Relaxed structures from a DFT study of these cases:
- bulk tetragonal (P4mm) KNbO3; stress-free
- bulk cubic perovskite SrVO3; stress-free
- a shorted capacitor of tetragonal (P4mm) KNbO3 (001) between SrO-ended SrVO3(001) electrodes; 17 cation planes thick, ending in NbO2, cubic perovskite SrVO3 strained to fit the film, abrupt single-domain model

They can include metastable forms, forms that only their symmetry keeps from distorting, and reference structures, such as a clean host or a free molecule. Many lattices were held, and may come from another functional. Learned potentials proposed many of the starting structures, and made any amorphous part.

A periodic stack of film and electrode (8 K, 9 Nb, 36 O, 4 Sr and 3 V atoms), relaxed in r2SCAN+rVV10 with its third lattice vector free:
60
Lattice="3.9696 0 0 0 3.9696 0 0 0 47.4409" pbc="T T T"
K 0 0 0
O 1.985 0 1.925
O 0 1.985 1.925
Nb 1.985 1.985 2.064
O 1.985 1.985 3.937
K 0 0 4.023
O 1.985 0 5.968
O 0 1.985 5.968
Nb 1.985 1.985 6.105
O 1.985 1.985 7.98
K 0 0 8.061
O 1.985 0 10.01
O 0 1.985 10.01
Nb 1.985 1.985 10.142
O 1.985 1.985 12.023
K 0 0 12.098
O 1.985 0 14.052
O 0 1.985 14.052
Nb 1.985 1.985 14.172
K 0 0 16.13
O 1.985 1.985 16.065
O 1.985 0 18.092
O 0 1.985 18.092
Nb 1.985 1.985 18.186
O 1.985 1.985 20.105
K 0 0 20.151
O 1.985 0 22.13
O 0 1.985 22.13
Nb 1.985 1.985 22.174
O 1.985 1.985 24.145
K 0 0 24.156
Nb 1.985 1.985 26.143
O 1.985 0 26.164
O 0 1.985 26.164
K 0 0 28.144
O 1.985 1.985 28.185
Nb 1.985 1.985 30.134
O 1.985 0 30.248
O 0 1.985 30.248
O 1.985 1.985 32.148
Sr 0 0 32.223
O 1.985 0 34.032
O 0 1.985 34.032
V 1.985 1.985 34.057
Sr 0 0 35.92
O 1.985 1.985 35.9
O 1.985 0 37.775
O 0 1.985 37.775
V 1.985 1.985 37.778
Sr 0 0 39.641
O 1.985 1.985 39.651
O 1.985 0 41.511
O 0 1.985 41.511
V 1.985 1.985 41.5
Sr 0 0 43.34
O 1.985 1.985 43.387
O 1.985 0 45.276
O 0 1.985 45.276
Nb 1.985 1.985 45.448
O 1.985 1.985 47.334
